Relaxed structures from a DFT study of P on Ga's site at the As core of the 90° Shockley partial in GaAs (F-43m)

They can include metastable forms and reference structures, such as a clean host or a free molecule. Learned potentials proposed many of the starting structures, and made any amorphous part.

The defect in the perfect supercell (As288Ga287P, charge -2), relaxed in r2SCAN:
576
Lattice="20.8284 -19.6372 0 20.8284 19.6372 0 0 0 16.0337" pbc="T T T"
As 20.828 -17.183 -0.001
Ga 23.141 -16.364 0.001
As 16.201 -13.907 0
As 23.141 -13.911 0
Ga 18.514 -13.09 0.001
Ga 25.454 -13.093 0.001
As 11.572 -10.636 -0.001
As 18.515 -10.636 0
As 25.455 -10.639 0
Ga 13.885 -9.818 0
Ga 20.828 -9.818 0.001
Ga 27.768 -9.818 0.002
As 13.886 -7.364 -0.001
As 20.828 -7.365 0
As 27.75 -7.365 0.01
Ga 9.257 -6.545 0
Ga 16.199 -6.546 0.001
Ga 23.14 -6.546 0.002
Ga 30.057 -6.54 0.027
As 9.258 -4.091 -0.001
As 16.2 -4.092 -0.001
As 23.143 -4.092 0.001
As 30.08 -4.087 0.004
As 37.03 -4.089 0.001
Ga 4.629 -3.272 0
Ga 11.571 -3.272 0
Ga 18.514 -3.274 0
Ga 25.456 -3.272 0.004
Ga 32.384 -3.246 0.028
As 4.629 -0.819 -0.001
As 11.572 -0.818 -0.001
As 18.514 -0.82 -0.001
As 25.457 -0.818 0.001
As 32.393 -0.797 0.011
As 39.343 -0.817 -0.001
Ga 0 0 0.001
Ga 6.943 0 0.001
Ga 13.885 0 0.001
Ga 20.828 0 0.001
Ga 27.77 0.002 0.003
Ga 34.713 0.004 0.002
As 6.943 2.453 0
As 13.887 2.454 -0.001
As 20.829 2.454 -0.002
As 27.772 2.456 0
As 34.715 2.458 0
Ga 9.257 3.272 0.001
Ga 16.201 3.271 -0.001
Ga 23.142 3.273 0
Ga 30.085 3.276 0.002
Ga 37.029 3.276 0.002
As 9.256 5.725 -0.001
As 23.143 5.727 -0.002
As 30.086 5.73 -0.001
Ga 11.57 6.542 0.002
Ga 18.515 6.545 -0.001
Ga 25.456 6.546 0
Ga 32.399 6.547 0.001
As 11.57 8.997 0.001
Ga 20.83 9.819 -0.001
Ga 27.771 9.821 0
As 13.902 12.26 0.043
Ga 23.144 13.092 -0.001
As 23.144 15.546 -0.001
Ga 18.516 16.366 0.001
Ga 19.671 -16.364 2.005
As 19.671 -13.911 2.004
As 26.614 -13.91 2.004
Ga 15.042 -13.09 2.005
Ga 21.984 -13.092 2.006
As 15.043 -10.636 2.004
As 21.985 -10.638 2.005
As 28.927 -10.637 2.004
Ga 10.414 -9.817 2.004
Ga 17.356 -9.818 2.005
Ga 24.298 -9.819 2.006
As 10.415 -7.363 2.003
As 17.356 -7.364 2.004
As 24.289 -7.365 2.01
As 31.237 -7.365 2.01
Ga 12.728 -6.545 2.004
Ga 19.669 -6.546 2.005
Ga 26.598 -6.546 2.014
Ga 33.546 -6.538 2.021
As 5.787 -4.091 2.003
As 12.729 -4.091 2.003
As 19.671 -4.093 2.003
As 26.611 -4.091 2.009
As 33.557 -4.086 2.01
Ga 8.1 -3.272 2.005
Ga 15.043 -3.273 2.005
Ga 21.984 -3.273 2.006
Ga 28.923 -3.269 2.011
Ga 35.872 -3.27 2.007
As 1.158 -0.818 2.003
As 8.101 -0.819 2.004
As 15.043 -0.819 2.003
As 21.985 -0.819 2.004
As 28.927 -0.815 2.008
As 35.871 -0.817 2.004
Ga 3.471 0.001 2.005
Ga 10.414 0 2.005
Ga 17.357 -0.001 2.005
Ga 24.299 0 2.006
Ga 31.237 0.016 2.014
Ga 38.185 0.001 2.006
As 3.472 2.455 2.003
As 10.415 2.453 2.004
As 17.359 2.452 2.002
As 24.3 2.454 2.003
As 31.239 2.466 2.01
As 38.186 2.455 2.004
Ga 5.785 3.273 2.005
Ga 12.729 3.272 2.005
Ga 19.672 3.272 2.004
Ga 26.613 3.274 2.005
Ga 33.556 3.276 2.006
As 12.73 5.725 2.004
As 19.673 5.726 2.002
As 26.614 5.728 2.003
As 33.557 5.73 2.005
Ga 8.099 6.545 2.005
Ga 15.046 6.54 2.006
Ga 21.986 6.546 2.004
Ga 28.927 6.548 2.005
As 15.045 8.994 2.001
As 21.988 9 2.002
As 28.929 9.002 2.002
Ga 10.412 9.817 2.007
Ga 17.357 9.819 2.001
Ga 24.301 9.819 2.004
As 17.363 12.274 2.001
As 24.303 12.273 2.002
Ga 19.677 13.091 2.006
Ga 26.615 13.093 2.004
As 19.673 15.546 2.004
Ga 21.986 16.365 2.004
As 20.829 -17.183 4.008
Ga 23.143 -16.364 4.01
As 16.199 -13.91 4.008
As 23.143 -13.91 4.008
Ga 18.512 -13.092 4.009
Ga 25.457 -13.091 4.01
As 11.572 -10.635 4.008
As 18.513 -10.638 4.008
As 25.457 -10.637 4.009
Ga 13.885 -9.817 4.009
Ga 20.826 -9.819 4.01
Ga 27.77 -9.818 4.011
As 13.885 -7.364 4.007
As 20.822 -7.365 4.01
As 27.768 -7.363 4.011
Ga 9.259 -6.545 4.008
Ga 16.198 -6.545 4.009
Ga 23.134 -6.546 4.014
Ga 30.081 -6.545 4.017
As 9.258 -4.091 4.008
As 16.2 -4.092 4.008
As 23.141 -4.092 4.01
As 30.085 -4.091 4.011
As 37.029 -4.092 4.008
Ga 4.629 -3.272 4.009
Ga 11.572 -3.273 4.009
Ga 18.514 -3.275 4.009
Ga 25.454 -3.271 4.013
Ga 32.398 -3.269 4.017
As 4.629 -0.818 4.007
As 11.572 -0.819 4.008
As 18.516 -0.822 4.006
As 25.455 -0.817 4.01
As 32.397 -0.815 4.011
As 39.344 -0.818 4.008
Ga 0 0 4.009
Ga 6.943 0.001 4.009
Ga 13.886 -0.001 4.009
Ga 20.828 -0.001 4.009
Ga 27.768 0.002 4.012
Ga 34.712 0.001 4.01
As 6.944 2.455 4.008
As 13.887 2.453 4.007
As 20.83 2.453 4.006
As 27.77 2.456 4.009
As 34.713 2.455 4.008
Ga 9.257 3.273 4.009
Ga 16.202 3.268 4.009
Ga 23.143 3.273 4.009
Ga 30.082 3.281 4.014
Ga 37.027 3.273 4.009
As 9.258 5.727 4.008
As 16.203 5.721 4.008
As 23.145 5.726 4.006
As 30.084 5.734 4.01
Ga 11.571 6.545 4.01
Ga 18.515 6.545 4.007
Ga 25.458 6.546 4.009
Ga 32.398 6.548 4.01
As 11.572 9 4.008
As 18.516 8.999 4.004
As 25.459 9 4.006
Ga 13.887 9.818 4.005
Ga 20.829 9.818 4.007
Ga 27.772 9.821 4.008
As 13.887 12.272 4.009
As 20.835 12.272 4.008
As 27.775 12.274 4.005
Ga 16.201 13.091 4.005
Ga 23.147 13.092 4.009
As 23.144 15.546 4.007
Ga 18.515 16.365 4.009
Ga 19.67 -16.364 6.013
As 19.671 -13.91 6.012
As 26.615 -13.91 6.013
Ga 15.041 -13.091 6.014
Ga 21.984 -13.091 6.013
As 15.042 -10.637 6.012
As 21.985 -10.637 6.012
As 28.929 -10.637 6.013
Ga 10.414 -9.817 6.013
Ga 17.355 -9.819 6.014
Ga 24.298 -9.818 6.014
As 10.415 -7.363 6.012
As 17.353 -7.365 6.013
As 24.297 -7.364 6.014
As 31.243 -7.363 6.018
Ga 12.728 -6.545 6.013
Ga 19.666 -6.546 6.015
Ga 26.611 -6.545 6.017
Ga 33.559 -6.547 6.013
As 5.787 -4.09 6.011
As 12.729 -4.092 6.012
As 19.671 -4.093 6.013
As 26.613 -4.091 6.015
As 33.556 -4.091 6.018
Ga 8.1 -3.272 6.013
Ga 15.042 -3.273 6.013
Ga 21.984 -3.272 6.015
Ga 28.927 -3.272 6.017
Ga 35.87 -3.272 6.014
As 1.159 -0.818 6.012
As 8.101 -0.818 6.012
As 15.043 -0.82 6.012
As 21.985 -0.819 6.013
As 28.927 -0.818 6.014
As 35.871 -0.818 6.013
Ga 3.472 0.001 6.013
Ga 10.414 0.001 6.013
Ga 17.358 -0.005 6.011
Ga 24.298 0.002 6.015
Ga 31.241 0.002 6.017
Ga 38.185 0 6.013
As 17.361 2.446 6.008
As 3.473 2.455 6.012
As 10.416 2.454 6.011
As 24.3 2.455 6.013
As 31.241 2.457 6.014
As 38.185 2.454 6.012
Ga 5.786 3.273 6.013
Ga 12.729 3.272 6.013
Ga 19.672 3.271 6.011
Ga 26.613 3.275 6.014
Ga 33.555 3.274 6.014
As 12.73 5.726 6.012
As 19.674 5.725 6.009
As 26.615 5.729 6.012
As 33.556 5.728 6.012
Ga 8.1 6.546 6.014
Ga 15.045 6.543 6.012
Ga 21.987 6.545 6.011
Ga 28.926 6.552 6.015
As 15.045 8.997 6.006
As 21.989 8.998 6.009
As 28.928 9.004 6.012
Ga 10.414 9.82 6.014
Ga 17.358 9.818 6.01
Ga 24.302 9.819 6.011
As 17.362 12.273 6.007
As 24.308 12.273 6.009
Ga 19.675 13.091 6.012
Ga 26.619 13.093 6.011
As 19.674 15.545 6.012
Ga 21.987 16.365 6.013
As 20.828 -17.183 8.016
Ga 23.142 -16.364 8.017
As 16.2 -13.91 8.016
As 23.142 -13.91 8.016
Ga 18.513 -13.091 8.018
Ga 25.456 -13.091 8.018
As 11.571 -10.636 8.016
As 18.514 -10.637 8.017
As 25.457 -10.637 8.017
Ga 13.885 -9.818 8.017
Ga 20.827 -9.819 8.018
Ga 27.77 -9.818 8.018
As 13.885 -7.364 8.016
As 20.825 -7.365 8.016
As 27.77 -7.364 8.02
Ga 9.258 -6.545 8.018
Ga 16.197 -6.546 8.018
Ga 23.137 -6.546 8.018
Ga 30.085 -6.545 8.024
As 9.258 -4.091 8.016
As 16.2 -4.092 8.017
As 23.142 -4.092 8.017
As 30.086 -4.091 8.02
As 37.03 -4.093 8.015
Ga 4.63 -3.272 8.017
Ga 11.571 -3.273 8.017
Ga 18.513 -3.274 8.018
Ga 25.456 -3.272 8.02
Ga 32.399 -3.272 8.024
As 4.631 -0.818 8.016
As 11.572 -0.819 8.016
As 18.514 -0.821 8.017
As 25.456 -0.818 8.017
As 32.399 -0.817 8.02
As 39.343 -0.818 8.016
Ga 0 0 8.017
Ga 6.944 0.001 8.017
Ga 13.885 -0.001 8.018
Ga 20.827 0 8.018
Ga 27.77 0.001 8.02
Ga 34.713 0.001 8.018
As 6.944 2.455 8.016
As 13.887 2.452 8.015
As 20.829 2.454 8.016
As 27.771 2.456 8.017
As 34.714 2.455 8.017
Ga 9.258 3.273 8.017
Ga 16.204 3.264 8.012
Ga 23.142 3.274 8.018
Ga 30.083 3.278 8.017
Ga 37.027 3.273 8.018
As 9.258 5.727 8.016
As 16.206 5.715 8.009
As 23.143 5.727 8.016
As 30.084 5.731 8.016
Ga 11.572 6.545 8.018
Ga 18.516 6.543 8.014
Ga 25.456 6.547 8.017
Ga 32.399 6.547 8.018
As 11.574 8.999 8.015
As 18.519 8.997 8.011
As 25.458 9.001 8.015
Ga 13.889 9.816 8.012
Ga 20.832 9.818 8.014
Ga 27.77 9.822 8.018
As 13.89 12.27 8.007
As 20.842 12.272 8.008
As 27.773 12.275 8.016
Ga 16.203 13.09 8.012
Ga 23.152 13.092 8.012
As 23.146 15.546 8.015
Ga 18.515 16.364 8.017
Ga 19.671 -16.364 10.022
As 19.671 -13.91 10.021
As 26.614 -13.91 10.021
Ga 15.042 -13.09 10.021
Ga 21.984 -13.092 10.022
As 15.043 -10.636 10.02
As 21.985 -10.638 10.021
As 28.929 -10.637 10.021
Ga 10.414 -9.817 10.022
Ga 17.356 -9.818 10.022
Ga 24.298 -9.819 10.022
As 10.415 -7.364 10.021
As 17.355 -7.364 10.021
As 24.293 -7.365 10.02
As 31.248 -7.365 10.025
Ga 33.566 -6.552 10.012
Ga 12.728 -6.545 10.022
Ga 19.669 -6.546 10.022
Ga 26.605 -6.546 10.022
As 5.787 -4.09 10.02
As 12.729 -4.091 10.02
As 19.671 -4.092 10.021
As 26.613 -4.091 10.022
As 33.56 -4.096 10.025
Ga 8.1 -3.272 10.021
Ga 15.042 -3.273 10.022
Ga 21.984 -3.273 10.022
Ga 28.927 -3.272 10.024
Ga 35.873 -3.272 10.02
As 1.158 -0.819 10.02
As 8.101 -0.819 10.021
As 15.043 -0.819 10.021
As 21.985 -0.819 10.021
As 28.928 -0.817 10.022
As 35.872 -0.818 10.021
Ga 3.471 0.001 10.021
Ga 10.415 0 10.021
Ga 17.357 -0.001 10.023
Ga 24.298 0.001 10.023
Ga 31.24 0.009 10.021
Ga 38.185 0 10.022
As 3.472 2.455 10.02
As 10.416 2.453 10.02
As 17.359 2.451 10.019
As 24.3 2.454 10.021
As 31.241 2.462 10.02
As 38.186 2.454 10.021
Ga 5.785 3.273 10.021
Ga 12.729 3.272 10.02
Ga 19.672 3.272 10.021
Ga 26.613 3.274 10.022
Ga 33.556 3.275 10.022
As 12.731 5.726 10.021
As 19.673 5.726 10.019
As 26.614 5.728 10.02
As 33.557 5.729 10.021
Ga 8.1 6.545 10.022
Ga 15.049 6.533 10.011
Ga 21.986 6.546 10.021
Ga 28.927 6.549 10.022
As 15.053 8.982 10.004
As 21.988 9 10.019
As 28.928 9.002 10.02
Ga 10.414 9.817 10.02
Ga 17.361 9.816 10.014
Ga 24.301 9.819 10.021
As 17.377 12.27 10.004
As 24.304 12.273 10.019
Ga 19.684 13.09 10.01
Ga 26.616 13.093 10.022
As 19.673 15.545 10.02
Ga 21.986 16.364 10.02
As 20.829 -17.183 12.025
Ga 23.142 -16.364 12.026
As 16.2 -13.909 12.024
As 23.143 -13.91 12.024
Ga 18.513 -13.091 12.026
Ga 25.456 -13.092 12.026
As 11.572 -10.636 12.024
As 18.514 -10.637 12.025
As 25.457 -10.638 12.025
Ga 13.885 -9.818 12.026
Ga 20.827 -9.819 12.026
Ga 27.771 -9.819 12.027
As 13.886 -7.364 12.025
As 20.826 -7.365 12.025
As 27.764 -7.364 12.023
Ga 9.258 -6.545 12.026
Ga 16.199 -6.545 12.027
Ga 23.139 -6.546 12.027
Ga 30.077 -6.544 12.022
As 9.258 -4.091 12.025
As 16.201 -4.092 12.025
As 23.142 -4.092 12.025
As 30.086 -4.091 12.029
As 37.029 -4.096 12.022
Ga 4.628 -3.272 12.025
Ga 11.571 -3.272 12.025
Ga 18.514 -3.274 12.027
Ga 25.455 -3.272 12.027
Ga 32.395 -3.264 12.021
As 4.628 -0.818 12.024
As 11.572 -0.819 12.024
As 18.516 -0.82 12.025
As 25.456 -0.818 12.026
As 32.397 -0.81 12.023
As 39.344 -0.818 12.025
Ga 0 0 12.025
Ga 6.942 0 12.025
Ga 13.885 0 12.026
Ga 20.828 0 12.027
Ga 27.77 0.001 12.027
Ga 34.714 0.001 12.026
As 6.943 2.454 12.024
As 13.887 2.453 12.024
As 20.83 2.454 12.024
As 27.771 2.455 12.025
As 34.714 2.456 12.024
Ga 9.257 3.273 12.025
Ga 16.201 3.271 12.024
Ga 23.143 3.273 12.026
Ga 30.084 3.277 12.027
Ga 37.028 3.275 12.026
As 9.257 5.726 12.025
As 16.2 5.724 12.023
As 23.144 5.727 12.024
As 30.085 5.73 12.025
Ga 11.571 6.546 12.026
Ga 18.514 6.544 12.024
Ga 25.457 6.547 12.026
Ga 32.399 6.547 12.026
As 11.576 9.001 12.022
As 18.516 8.998 12.02
As 25.458 9.001 12.024
Ga 13.899 9.799 12.006
Ga 20.829 9.819 12.024
Ga 27.771 9.82 12.026
As 13.932 12.239 11.969
As 20.831 12.274 12.022
As 27.773 12.274 12.024
Ga 16.222 13.086 12.007
Ga 23.144 13.091 12.024
As 23.143 15.546 12.024
Ga 18.514 16.364 12.026
Ga 19.673 -16.36 14.03
As 19.673 -13.907 14.029
As 26.609 -13.916 14.03
Ga 15.042 -13.09 14.03
Ga 21.986 -13.09 14.03
As 15.043 -10.637 14.029
As 21.986 -10.636 14.029
As 28.923 -10.646 14.03
Ga 10.414 -9.818 14.03
Ga 17.356 -9.818 14.031
Ga 24.299 -9.818 14.03
As 10.415 -7.364 14.029
As 17.357 -7.364 14.029
As 24.297 -7.364 14.029
Ga 12.728 -6.545 14.03
Ga 19.67 -6.546 14.031
Ga 26.61 -6.545 14.032
As 5.786 -4.091 14.028
As 12.729 -4.091 14.029
As 19.672 -4.092 14.029
As 26.612 -4.091 14.031
Ga 8.099 -3.272 14.03
Ga 15.043 -3.273 14.03
Ga 21.985 -3.273 14.031
Ga 28.925 -3.27 14.032
Ga 35.885 -3.261 14.03
As 1.157 -0.82 14.029
As 8.1 -0.818 14.029
As 15.043 -0.819 14.029
As 21.987 -0.819 14.03
As 28.928 -0.816 14.031
As 35.877 -0.808 14.029
Ga 3.47 -0.002 14.03
Ga 10.414 0 14.03
Ga 17.357 -0.001 14.029
Ga 24.3 0 14.031
Ga 31.241 0.005 14.032
Ga 38.189 0.01 14.03
As 3.47 2.451 14.029
As 10.415 2.454 14.028
As 17.358 2.452 14.027
As 24.301 2.454 14.029
As 31.242 2.458 14.029
As 38.189 2.462 14.029
Ga 5.782 3.269 14.03
Ga 12.729 3.272 14.029
Ga 19.671 3.272 14.029
Ga 26.614 3.274 14.031
Ga 33.556 3.274 14.03
As 12.729 5.727 14.029
As 19.672 5.726 14.027
As 26.615 5.728 14.029
As 33.557 5.728 14.029
Ga 8.092 6.538 14.03
Ga 15.044 6.543 14.03
Ga 21.985 6.546 14.029
Ga 28.928 6.548 14.03
As 15.047 8.997 14.021
As 21.987 9 14.027
As 28.929 9.002 14.029
Ga 10.409 9.801 14.03
Ga 17.361 9.816 14.026
Ga 24.3 9.819 14.029
As 17.361 12.27 14.022
As 24.302 12.274 14.027
Ga 19.674 13.091 14.029
Ga 26.614 13.093 14.029
As 19.672 15.545 14.029
Ga 21.985 16.364 14.029
As 31.169 -7.386 14.052
P 33.535 -6.527 14.052
As 33.552 -4.009 14.052
As 16.202 5.724 16.032
As 18.517 8.999 16.031
As 25.458 9.001 16.032
Ga 13.885 9.804 16.028
As 20.832 12.272 16.032
As 27.772 12.274 16.032
Ga 16.212 13.097 16.028
